Relaxed crystal structures

K3Ba2Bi3 (I-42m), relaxed in r2SCAN+rVV10:
{"group": "I-42m", "cell": {"a": 8.962, "c": 16.987}, "sites": [["Ba", "8i", 0.1882, 0.1882, 0.8913], ["K", "8i", 0.1733, 0.1733, 0.6089], ["K", "4d", 0, 0.5, 0.25], ["Bi", "4c", 0, 0.5, 0], ["Bi", "8i", 0.3813, 0.3813, 0.7412]]}

K3Ba2Bi3 (I4cm), relaxed in r2SCAN+rVV10:
{"group": "I4cm", "cell": {"a": 8.961, "c": 17.234}, "sites": [["Ba", "8c", 0.1847, 0.6847, 0.145], ["K", "8c", 0.1762, 0.6762, 0.8634], ["K", "4a", 0, 0, -0.02], ["Bi", "4a", 0, 0, 0.2452], ["Bi", "8c", 0.3819, 0.8819, 0.0099]]}

K3Ba2Bi3 (Fmmm), relaxed in r2SCAN+rVV10:
{"group": "Fmmm", "cell": {"a": 12.689, "b": 12.512, "c": 17.282}, "sites": [["Ba", "16n", 0.1838, 0, 0.1383], ["K", "16m", 0, 0.1787, 0.3558], ["K", "8e", 0.25, 0.25, 0], ["Bi", "8f", 0.25, 0.25, 0.25], ["Bi", "8g", 0.3813, 0, 0], ["Bi", "8h", 0, 0.1196, 0]]}

KBi (P212121), relaxed in r2SCAN+rVV10:
{"group": "P2_12_12_1", "cell": {"a": 6.98, "b": 7.237, "c": 12.763}, "sites": [["K", "4a", 0.3753, 0.9248, 0.0519], ["K", "4a", 0.1643, 0.6671, 0.3322], ["Bi", "4a", 0.2817, 0.168, 0.295], ["Bi", "4a", 0.3973, 0.429, 0.1193]]}

RbK2Ba2Bi3 (I-42m), relaxed in r2SCAN+rVV10:
{"group": "I-42m", "cell": {"a": 9.12, "c": 16.747}, "sites": [["Ba", "8i", 0.189, 0.189, 0.8917], ["K", "8i", 0.1731, 0.1731, 0.6095], ["Rb", "4d", 0, 0.5, 0.25], ["Bi", "4c", 0, 0.5, 0], ["Bi", "8i", 0.3837, 0.3837, 0.7396]]}

K2NaBa2Bi3 (I-42m), relaxed in r2SCAN+rVV10:
{"group": "I-42m", "cell": {"a": 8.589, "c": 17.741}, "sites": [["Ba", "8i", 0.1861, 0.1861, 0.8903], ["K", "8i", 0.1729, 0.1729, 0.6084], ["Na", "4d", 0, 0.5, 0.25], ["Bi", "4c", 0, 0.5, 0], ["Bi", "8i", 0.3754, 0.3754, 0.7437]]}

KBa3SrBi3 (P6322), relaxed in r2SCAN+rVV10:
{"group": "P6_322", "cell": {"a": 10.291, "c": 7.46}, "sites": [["K", "2c", "1/3", "2/3", 0.25], ["Sr", "2d", "1/3", "2/3", 0.75], ["Ba", "6g", 0.29, 0, 0], ["Bi", "6g", 0.632, 0, 0]]}
